Relaxed structures from a DFT study of these cases:
- a Ge dangling bond (backed by two Ge and one O) with added H near the interface of Al2O3 on Ge(001)
- a Ge dangling bond (backed by two Ge and one O) near the interface of Al2O3 on Ge(001)

They can include metastable forms and reference structures, such as a clean host or a free molecule. Learned potentials proposed many of the starting structures, and made any amorphous part.

A periodic cell (Al52Ge96H5O90, net moment 1 μB), relaxed in r2SCAN:
243
Lattice="11.3521 0 0 0 11.3521 0 0.9681 0.4424 29.8057" pbc="T T T"
O 8.525 8.742 0.079
Ge 5.022 10.571 0.412
Ge 2.066 1.952 0.52
Ge 4.405 4.223 0.471
Ge 7.488 1.416 0.681
Ge 10.6 4.871 0.728
Ge 1.086 6.53 0.809
Ge 7.467 7.437 0.825
Ge 9.885 9.698 0.868
Ge 3.361 0.318 1.891
Ge 5.985 2.934 1.909
Ge 0.302 3.03 1.922
Ge 3.087 5.721 1.959
Ge 5.833 8.796 1.964
Ge 8.858 5.849 2.101
Ge 0.251 8.465 2.067
Ge 8.793 0.06 2.187
Ge 1.741 10.134 3.207
Ge 4.476 7.247 3.316
Ge 10.292 1.554 3.394
Ge 7.345 4.406 3.363
Ge 4.631 1.618 3.492
Ge 1.762 4.297 3.473
Ge 7.343 9.998 3.522
Ge 10.195 7.234 3.617
Ge 3.07 8.676 4.725
Ge 0.395 0.16 4.803
Ge 8.807 2.976 4.79
Ge 5.943 5.853 4.776
Ge 5.995 0.15 4.878
Ge 3.14 2.914 4.942
Ge 0.323 5.747 4.878
Ge 8.771 8.644 4.971
Ge 4.564 10.008 6.146
Ge 4.553 4.435 6.238
Ge 1.705 7.252 6.239
Ge 10.249 10.119 6.233
Ge 7.417 1.567 6.277
Ge 10.244 4.341 6.259
Ge 7.374 7.17 6.303
Ge 1.824 1.423 6.386
Ge 8.842 0.159 7.696
Ge 0.321 2.922 7.67
Ge 5.987 3.028 7.657
Ge 3.135 5.841 7.669
Ge 8.835 5.765 7.684
Ge 5.953 8.64 7.653
Ge 0.253 8.65 7.654
Ge 3.462 11.155 8.008
H 4.44 10.204 8.901
Ge 10.223 1.593 9.121
Ge 4.593 1.652 9.14
Ge 1.684 4.42 9.082
Ge 7.405 4.397 9.106
Ge 10.198 7.235 9.11
Ge 4.519 7.276 9.088
Ge 1.618 10.034 9.12
Ge 7.359 10.093 9.079
Ge 11.633 0.164 10.509
Ge 3.076 2.989 10.523
Ge 8.791 2.978 10.547
Ge 5.972 5.85 10.457
Ge 11.638 5.831 10.545
Ge 3.061 8.642 10.522
Ge 8.767 8.668 10.523
Ge 6.012 0.204 10.559
Ge 4.564 4.417 11.831
Ge 10.247 4.357 11.948
Ge 7.341 7.227 11.948
Ge 4.498 10.096 11.857
Ge 10.216 10.117 11.894
Ge 1.686 1.528 11.997
Ge 7.453 1.561 12.039
Ge 1.7 7.256 11.996
Ge 5.939 3.051 13.31
Ge 3.175 5.775 13.283
Ge 8.82 5.791 13.323
Ge 5.859 8.684 13.298
Ge 11.619 8.766 13.354
Ge 3.138 11.438 13.396
Ge 8.956 11.514 13.443
Ge 11.551 2.869 13.456
Ge 7.343 10.097 14.611
Ge 4.648 1.504 14.722
Ge 1.795 4.31 14.652
Ge 10.184 7.315 14.686
Ge 7.448 4.335 14.776
Ge 4.47 7.225 14.758
Ge 1.632 10.16 14.916
Ge 10.13 1.633 15.157
Ge 11.755 5.886 15.833
Ge 6.441 0.502 15.985
Ge 6.256 6.068 15.989
Ge 8.55 8.582 16.033
Ge 3.107 2.793 16.107
Ge 2.769 8.369 16.159
Ge 7.928 2.481 16.378
Ge 0.569 0.442 16.574
O 7.467 7.24 16.68
O 1.488 7.064 16.828
H 11.03 5.201 17.004
O 1.775 1.903 17.097
O 6.377 3.14 17.378
O 9.099 9.507 17.382
H 5.932 11.537 17.38
O 3.57 9.135 17.475
O 3.583 3.55 17.648
O 5.77 5.852 17.719
O 8.703 2.323 18.061
O 11.708 10.996 18.089
O 6.472 9.154 18.193
Al 5.246 4.226 18.396
Al 6.595 7.349 18.547
Al 1.841 3.142 18.574
Al 0.99 6.755 18.591
Al 4.779 9.177 18.689
O 1.684 5.085 18.812
Al 7.048 2.412 18.983
O 11.41 3.054 18.981
Al 8.347 9.37 18.989
O 5.771 1.282 19.228
O 1.27 8.321 19.2
O 10.748 6.203 19.332
O 8.135 7.575 19.392
Al 11.697 9.776 19.387
Al 9.866 2.215 19.536
O 5.055 7.677 19.577
O 6.609 3.957 19.73
O 4.363 4.771 19.83
O 10.06 9.16 19.837
O 4.454 10.395 19.928
Al 11.198 4.574 20.034
O 7.701 10.653 20.047
O 2.491 3.003 20.226
Al 6.018 11.293 20.222
Al 2.707 4.92 20.336
Al 9.783 7.431 20.329
O 8.105 1.883 20.351
O 10.26 0.689 20.553
O 9.767 3.733 20.684
O 1.356 10.694 20.698
Al 5.622 4.419 21.137
O 2.956 6.568 21.087
Al 3.093 10.471 21.09
O 1.057 4.961 21.287
Al 4.525 7.491 21.267
Al 8.543 11.659 21.351
Al 8.408 3.113 21.611
Al 11.615 0.436 21.654
O 5.652 6.118 21.701
O 11.166 7.376 21.721
O 8.774 6.964 21.816
Al 2.723 2.383 21.873
Al 1.395 6.611 21.928
O 3.446 0.647 22.021
O 3.511 8.985 22.004
O 6.263 11.518 21.997
O 4.569 3.288 22.064
O 6.244 8.506 22.112
O 0.962 1.891 22.324
O 7.261 4.203 22.344
Al 7.072 6.97 22.284
O 8.816 1.663 22.578
O 8.499 10.33 22.677
Al 4.905 0.595 23.068
Al 10.036 7.093 23.056
Al 6.759 9.862 23.112
O 11.265 10.881 23.157
O 2.575 3.244 23.497
O 1.717 6.702 23.592
Al 4.297 3.453 23.813
Al 3.85 9.058 23.759
O 5.108 10.369 23.871
O 7.396 6.43 23.954
Al 9.754 10.239 23.976
Al 0.896 2.684 24.051
Al 7.113 4.574 24.104
O 10.383 5.775 24.232
O 9.999 8.445 24.18
O 4.828 1.822 24.32
Al 8.863 1.824 24.291
O 10.292 2.883 24.437
O 4.439 7.589 24.382
O 5.307 4.764 24.526
O 7.372 2.75 24.584
O 2.583 10.004 24.64
Al 1.044 10.901 24.558
Al 12.131 5.913 24.726
O 7.14 9.111 24.839
O 9.022 11.557 25.004
O 1.317 1.222 25.052
O 0.875 4.228 25.185
Al 9.935 4.392 25.398
Al 4.906 6.333 25.434
Al 7.649 7.459 25.372
O 11.216 10.055 25.587
O 8.157 4.704 25.68
Al 10.724 8.244 25.943
Al 5.172 1.462 26.062
O 12.021 6.964 26.147
O 6.576 11.722 26.192
Al 7.302 3.234 26.341
Al 6.421 9.963 26.276
O 9.05 7.625 26.413
Al 3.243 10.129 26.365
O 3.723 0.562 26.459
O 6.344 6.876 26.468
O 2.769 3.079 26.653
O 3.775 5.864 26.714
Al 8.392 11.667 26.745
Al 2.124 1.425 26.756
O 5.649 2.976 26.828
O 8.505 2.138 26.936
Al 0.917 3.825 26.961
O 2.757 8.492 26.968
O 4.879 9.584 26.959
O 10.454 4.044 27.054
O 1.695 10.956 27.227
Al 2.152 6.815 27.271
O 7.915 9.947 27.331
Al 11.266 10.56 27.438
O 11.94 2.153 27.491
Al 3.48 4.328 27.604
O 9.985 11.731 27.584
O 10.717 8.893 27.661
Al 10.144 2.264 27.77
O 1.787 5.069 27.869
Al 8.986 8.652 27.947
Al 6.403 6.813 28.274
Al 3.892 8.601 28.433
O 6.244 5.175 28.862
O 8.011 7.439 28.899
H 5.545 10.538 28.861
O 2.613 1.349 28.991
O 2.569 7.303 28.975
Al 2.14 11.027 28.995
O 5.263 7.784 29.071
H 10.984 5.037 29.162
O 11.775 10.782 29.304
O 9.626 2.59 29.441
O 3.965 3.757 29.361
O 3.303 9.906 29.456
O 7.334 0.734 29.662

A periodic cell (Al52Ge96H5O90, net moment 1 μB), relaxed in r2SCAN:
243
Lattice="11.3521 0 0 0 11.3521 0 0.9681 0.4424 29.8057" pbc="T T T"
O 8.522 8.751 0.074
Ge 5.008 10.587 0.409
Ge 2.055 1.964 0.509
Ge 4.396 4.236 0.476
Ge 7.479 1.427 0.681
Ge 10.584 4.891 0.721
Ge 1.074 6.544 0.803
Ge 7.454 7.452 0.821
Ge 9.875 9.712 0.867
Ge 3.351 0.343 1.891
Ge 5.975 2.943 1.922
Ge 0.287 3.041 1.898
Ge 3.075 5.743 1.957
Ge 5.822 8.81 1.958
Ge 8.833 5.86 2.094
Ge 0.243 8.48 2.064
Ge 8.772 0.07 2.189
Ge 1.751 10.144 3.195
Ge 4.483 7.254 3.319
Ge 10.281 1.567 3.376
Ge 1.762 4.291 3.45
Ge 7.331 4.417 3.375
Ge 4.633 1.615 3.506
Ge 7.322 10.009 3.528
Ge 10.175 7.245 3.601
Ge 3.094 8.704 4.72
Ge 0.358 0.145 4.767
Ge 8.8 2.988 4.787
Ge 0.304 5.74 4.832
Ge 5.897 5.834 4.808
Ge 5.975 0.141 4.915
Ge 3.184 2.991 4.939
Ge 8.766 8.661 4.966
Ge 1.65 7.302 6.132
Ge 4.514 10.053 6.241
Ge 10.225 10.144 6.244
Ge 1.743 1.522 6.263
Ge 7.396 1.593 6.271
Ge 10.224 4.37 6.256
Ge 7.347 7.196 6.281
Ge 4.46 4.534 6.36
Ge 0.259 8.669 7.637
Ge 8.816 0.181 7.694
Ge 0.277 2.924 7.657
Ge 5.94 3.03 7.66
Ge 8.807 5.788 7.677
Ge 5.961 8.659 7.664
Ge 3.138 11.458 7.694
Ge 2.813 6.139 7.974
H 1.821 7.08 8.879
Ge 4.586 1.532 9.091
Ge 10.243 1.55 9.125
Ge 1.674 4.298 9.13
Ge 7.425 4.352 9.091
Ge 10.235 7.21 9.093
Ge 4.622 7.274 9.138
Ge 1.716 10.03 9.07
Ge 7.397 10.068 9.087
Ge 3.113 2.887 10.522
Ge 8.82 2.954 10.542
Ge 6.03 5.803 10.47
Ge 11.645 5.775 10.548
Ge 8.801 8.633 10.52
Ge 3.133 8.65 10.514
Ge 6.018 11.5 10.544
Ge 11.687 11.471 10.492
Ge 4.563 4.389 11.808
Ge 1.708 7.257 11.95
Ge 4.505 10.099 11.892
Ge 10.235 10.104 11.877
Ge 1.687 1.501 12.012
Ge 7.442 1.554 12.009
Ge 10.238 4.349 11.969
Ge 7.361 7.213 11.959
Ge 5.936 3.038 13.303
Ge 3.178 5.773 13.25
Ge 8.82 5.778 13.344
Ge 5.872 8.673 13.302
Ge 11.63 8.753 13.344
Ge 3.141 11.436 13.421
Ge 8.957 11.506 13.415
Ge 11.552 2.86 13.457
Ge 1.808 4.304 14.633
Ge 7.362 10.084 14.603
Ge 4.657 1.497 14.735
Ge 4.476 7.207 14.746
Ge 10.201 7.301 14.688
Ge 7.442 4.322 14.778
Ge 1.636 10.142 14.917
Ge 10.13 1.623 15.145
Ge 11.771 5.871 15.83
Ge 6.455 0.485 15.983
Ge 6.258 6.059 15.989
Ge 8.564 8.572 16.032
Ge 3.113 2.793 16.104
Ge 2.777 8.352 16.153
Ge 7.923 2.474 16.378
Ge 0.57 0.437 16.571
O 7.47 7.234 16.675
O 1.5 7.049 16.828
H 11.047 5.178 16.997
O 1.775 1.904 17.089
O 6.374 3.135 17.377
O 9.104 9.498 17.383
H 5.948 11.513 17.376
O 3.584 9.121 17.464
O 3.582 3.55 17.648
O 5.772 5.849 17.719
O 8.703 2.32 18.057
O 11.71 10.999 18.089
O 6.477 9.15 18.194
Al 5.246 4.223 18.396
Al 6.599 7.345 18.545
Al 1.843 3.139 18.571
Al 0.994 6.753 18.59
Al 4.783 9.173 18.687
O 1.684 5.081 18.814
Al 7.047 2.408 18.982
O 11.411 3.051 18.978
Al 8.349 9.366 18.989
O 5.774 1.275 19.223
O 1.272 8.323 19.191
O 10.751 6.203 19.33
O 8.139 7.571 19.39
Al 11.697 9.775 19.386
Al 9.867 2.213 19.534
O 5.058 7.674 19.575
O 6.607 3.952 19.729
O 4.364 4.771 19.829
O 10.062 9.158 19.837
O 4.453 10.391 19.924
Al 11.202 4.573 20.031
O 7.703 10.651 20.046
O 2.492 3.001 20.225
Al 6.019 11.288 20.219
O 8.106 1.883 20.348
Al 2.708 4.917 20.337
Al 9.785 7.429 20.327
O 10.26 0.689 20.552
O 9.768 3.733 20.68
O 1.356 10.693 20.696
Al 5.623 4.42 21.137
O 2.955 6.568 21.085
Al 3.094 10.471 21.087
O 1.059 4.958 21.287
Al 4.526 7.491 21.265
Al 8.542 11.659 21.35
Al 8.408 3.115 21.608
Al 11.615 0.436 21.652
O 5.652 6.119 21.7
O 11.169 7.375 21.72
O 8.775 6.966 21.815
Al 2.721 2.382 21.872
Al 1.397 6.608 21.929
O 3.447 0.647 22.018
O 3.511 8.985 22.001
O 6.264 11.519 21.994
O 4.569 3.29 22.062
O 6.244 8.507 22.109
O 0.962 1.891 22.323
O 7.262 4.205 22.341
Al 7.073 6.972 22.281
O 8.815 1.665 22.575
O 8.498 10.332 22.678
Al 4.906 0.597 23.064
Al 10.037 7.096 23.055
Al 6.759 9.862 23.112
O 11.265 10.884 23.155
O 2.574 3.246 23.496
O 1.721 6.699 23.592
Al 4.296 3.455 23.811
Al 3.849 9.061 23.757
O 5.108 10.372 23.868
O 7.395 6.433 23.952
Al 9.754 10.243 23.975
Al 0.895 2.687 24.05
Al 7.112 4.577 24.101
O 10.382 5.778 24.23
O 10 8.448 24.178
O 4.827 1.824 24.317
Al 8.862 1.827 24.288
O 10.291 2.887 24.434
O 4.439 7.593 24.38
O 5.306 4.767 24.523
O 7.371 2.754 24.581
O 2.582 10.009 24.636
Al 1.043 10.906 24.557
Al 12.13 5.915 24.725
O 7.139 9.113 24.838
O 9.021 11.561 25.002
O 1.315 1.226 25.054
O 0.873 4.231 25.184
Al 9.934 4.395 25.395
Al 4.904 6.336 25.432
Al 7.647 7.461 25.372
O 11.213 10.061 25.584
O 8.155 4.708 25.677
Al 10.722 8.249 25.941
Al 5.17 1.466 26.059
O 12.019 6.97 26.143
O 6.574 11.727 26.188
Al 7.299 3.238 26.337
Al 6.42 9.968 26.274
O 9.049 7.631 26.411
Al 3.241 10.135 26.361
O 3.72 0.567 26.456
O 6.341 6.877 26.467
O 2.765 3.084 26.654
O 3.772 5.87 26.711
Al 8.39 11.673 26.742
Al 2.123 1.43 26.76
O 5.648 2.979 26.824
O 8.503 2.143 26.932
Al 0.914 3.829 26.96
O 2.757 8.497 26.962
O 4.877 9.591 26.958
O 10.451 4.048 27.052
O 1.692 10.96 27.226
Al 2.148 6.822 27.267
O 7.914 9.954 27.329
Al 11.263 10.567 27.436
O 11.937 2.158 27.493
Al 3.474 4.336 27.603
O 9.981 11.737 27.583
O 10.716 8.899 27.658
Al 10.14 2.27 27.77
O 1.782 5.076 27.867
Al 8.984 8.659 27.945
Al 6.398 6.818 28.274
Al 3.887 8.607 28.43
O 6.242 5.181 28.869
O 8.004 7.45 28.895
H 5.529 10.565 28.854
O 2.618 1.351 28.981
O 2.559 7.314 28.97
Al 2.136 11.031 28.994
O 5.257 7.788 29.069
H 10.969 5.07 29.152
O 11.77 10.795 29.305
O 9.618 2.6 29.439
O 3.96 3.767 29.359
O 3.298 9.91 29.456
O 7.317 0.756 29.662

A periodic cell (Al52Ge96H5O90, net moment 1 μB), relaxed in r2SCAN:
243
Lattice="11.3521 0 0 0 11.3521 0 0.9681 0.4424 29.8057" pbc="T T T"
O 8.514 8.752 0.076
Ge 5.007 10.583 0.413
Ge 2.053 1.957 0.509
Ge 4.391 4.238 0.476
Ge 7.473 1.432 0.682
Ge 10.584 4.887 0.724
Ge 1.068 6.55 0.809
Ge 7.45 7.45 0.826
Ge 9.873 9.712 0.868
Ge 3.346 0.33 1.89
Ge 5.969 2.947 1.915
Ge 0.286 3.031 1.897
Ge 3.073 5.753 1.95
Ge 5.816 8.807 1.964
Ge 8.838 5.862 2.097
Ge 0.23 8.48 2.076
Ge 8.778 0.075 2.176
Ge 1.751 10.13 3.216
Ge 4.454 7.271 3.335
Ge 10.28 1.563 3.387
Ge 1.756 4.299 3.433
Ge 7.331 4.421 3.369
Ge 4.637 1.604 3.494
Ge 7.337 10.006 3.509
Ge 10.18 7.23 3.619
Ge 0.359 0.145 4.783
Ge 8.793 2.988 4.785
Ge 0.317 5.729 4.841
Ge 5.923 5.869 4.784
Ge 3.07 8.702 4.778
Ge 5.997 0.133 4.884
Ge 3.159 2.963 4.894
Ge 8.753 8.653 4.961
Ge 10.206 4.38 6.249
Ge 1.657 7.238 6.216
Ge 4.523 10.098 6.228
Ge 10.208 10.133 6.241
Ge 1.711 1.569 6.28
Ge 7.402 1.579 6.265
Ge 4.542 4.45 6.26
Ge 7.324 7.222 6.31
Ge 11.529 8.613 7.624
Ge 3.172 0.202 7.661
Ge 8.824 0.186 7.699
Ge 0.255 2.975 7.682
Ge 5.97 3.01 7.666
Ge 8.79 5.795 7.674
Ge 3.111 5.863 7.674
Ge 5.909 8.677 7.693
H 2.975 8.755 7.838
Ge 2.02 9.721 8.755
Ge 10.276 1.53 9.138
Ge 4.567 1.586 9.117
Ge 1.708 4.401 9.084
Ge 7.432 4.354 9.094
Ge 4.551 7.226 9.121
Ge 10.174 7.222 9.124
Ge 7.385 10.076 9.088
Ge 0.438 11.396 10.378
Ge 6.005 0.165 10.537
Ge 3.087 2.949 10.53
Ge 8.828 2.945 10.536
Ge 6.02 5.799 10.46
Ge 11.651 5.82 10.533
Ge 3.147 8.594 10.594
Ge 8.784 8.667 10.551
Ge 4.57 4.4 11.822
Ge 10.278 10.155 11.837
Ge 10.256 4.35 11.941
Ge 4.517 10.1 11.903
Ge 1.657 1.488 11.959
Ge 7.439 1.561 12.008
Ge 7.349 7.215 11.951
Ge 1.681 7.261 12.006
Ge 5.934 3.039 13.315
Ge 3.181 5.772 13.27
Ge 8.832 5.786 13.324
Ge 5.877 8.671 13.318
Ge 11.556 2.865 13.446
Ge 11.601 8.78 13.355
Ge 3.127 11.456 13.399
Ge 8.968 11.521 13.406
Ge 1.81 4.3 14.64
Ge 7.381 10.088 14.597
Ge 4.656 1.487 14.735
Ge 10.197 7.303 14.691
Ge 7.457 4.329 14.765
Ge 4.473 7.214 14.758
Ge 1.638 10.153 14.912
Ge 10.137 1.635 15.129
Ge 11.774 5.876 15.829
Ge 6.458 0.477 15.98
Ge 6.264 6.061 15.991
Ge 8.566 8.574 16.036
Ge 3.114 2.787 16.108
Ge 2.772 8.363 16.162
Ge 7.904 2.481 16.387
Ge 0.572 0.44 16.572
O 7.465 7.242 16.678
O 1.499 7.056 16.831
H 11.049 5.184 16.996
O 1.773 1.905 17.095
O 6.373 3.136 17.377
O 9.102 9.501 17.388
H 5.961 11.501 17.376
O 3.576 9.134 17.473
O 3.583 3.549 17.65
O 5.775 5.847 17.72
O 8.699 2.318 18.058
O 11.703 11.002 18.089
O 6.473 9.152 18.198
Al 5.241 4.225 18.399
Al 6.595 7.347 18.548
Al 1.838 3.142 18.574
Al 0.99 6.755 18.593
Al 4.779 9.176 18.691
O 1.682 5.083 18.814
Al 7.044 2.407 18.988
O 11.407 3.054 18.98
Al 8.346 9.368 18.993
O 5.771 1.273 19.22
O 1.266 8.325 19.193
O 10.748 6.204 19.332
O 8.135 7.572 19.392
Al 11.692 9.778 19.387
Al 9.864 2.214 19.537
O 5.053 7.674 19.576
O 6.6 3.951 19.727
O 4.36 4.774 19.831
O 10.058 9.161 19.84
O 4.451 10.393 19.93
Al 11.196 4.574 20.034
O 7.701 10.653 20.049
O 2.488 3.003 20.227
Al 6.017 11.29 20.223
Al 2.704 4.919 20.338
Al 9.782 7.431 20.33
O 8.102 1.885 20.353
O 10.257 0.69 20.554
O 9.764 3.733 20.683
O 1.352 10.696 20.697
Al 5.62 4.421 21.139
O 2.951 6.57 21.087
Al 3.09 10.473 21.091
O 1.055 4.96 21.288
Al 4.521 7.492 21.267
Al 8.539 11.659 21.355
Al 8.407 3.114 21.614
Al 11.611 0.437 21.655
O 5.65 6.12 21.7
O 11.164 7.375 21.722
O 8.772 6.966 21.816
Al 2.718 2.384 21.875
Al 1.393 6.609 21.931
O 3.444 0.648 22.02
O 3.506 8.985 22.003
O 6.262 11.522 21.996
O 4.565 3.292 22.064
O 6.242 8.509 22.11
O 0.959 1.892 22.325
O 7.258 4.205 22.341
Al 7.069 6.974 22.283
O 8.814 1.664 22.58
O 8.496 10.331 22.68
Al 4.903 0.598 23.067
Al 10.033 7.096 23.057
Al 6.757 9.862 23.116
O 11.263 10.884 23.157
O 2.571 3.246 23.498
O 1.716 6.7 23.593
Al 4.293 3.455 23.814
Al 3.846 9.061 23.759
O 5.105 10.372 23.869
O 7.392 6.434 23.953
Al 9.752 10.242 23.979
Al 0.892 2.687 24.054
Al 7.109 4.578 24.102
O 10.379 5.777 24.231
O 9.996 8.447 24.18
O 4.825 1.825 24.318
Al 8.86 1.827 24.293
O 10.288 2.888 24.435
O 4.436 7.592 24.379
O 5.302 4.768 24.525
O 7.368 2.755 24.581
O 2.579 10.009 24.638
Al 1.04 10.907 24.561
Al 12.127 5.916 24.727
O 7.135 9.113 24.84
O 9.019 11.56 25.004
O 1.312 1.227 25.057
O 0.871 4.231 25.186
Al 9.93 4.396 25.397
Al 4.899 6.336 25.434
Al 7.643 7.46 25.374
O 11.208 10.061 25.586
O 8.152 4.709 25.679
Al 10.716 8.248 25.944
Al 5.168 1.465 26.061
O 12.014 6.97 26.145
O 6.572 11.726 26.188
Al 7.297 3.238 26.339
Al 6.417 9.967 26.277
O 9.044 7.63 26.415
Al 3.239 10.135 26.362
O 3.718 0.567 26.456
O 6.337 6.877 26.468
O 2.762 3.086 26.657
O 3.767 5.871 26.714
Al 8.388 11.671 26.744
Al 2.121 1.43 26.765
O 5.647 2.978 26.825
O 8.503 2.141 26.927
Al 0.91 3.83 26.962
O 2.754 8.496 26.961
O 4.874 9.59 26.959
O 10.448 4.048 27.053
O 1.69 10.958 27.225
Al 2.141 6.823 27.27
O 7.911 9.953 27.331
Al 11.26 10.565 27.439
O 11.934 2.158 27.496
Al 3.469 4.338 27.608
O 9.979 11.736 27.586
O 10.711 8.898 27.661
Al 10.137 2.27 27.772
O 1.777 5.077 27.869
Al 8.98 8.658 27.951
Al 6.394 6.816 28.275
Al 3.882 8.606 28.431
O 6.236 5.179 28.866
O 7.999 7.448 28.899
H 5.535 10.55 28.86
O 2.618 1.348 28.976
O 2.546 7.32 28.972
Al 2.136 11.028 28.994
O 5.249 7.782 29.07
H 10.968 5.067 29.156
O 11.771 10.787 29.303
O 9.61 2.604 29.437
O 3.954 3.768 29.362
O 3.299 9.91 29.457
O 7.314 0.754 29.663
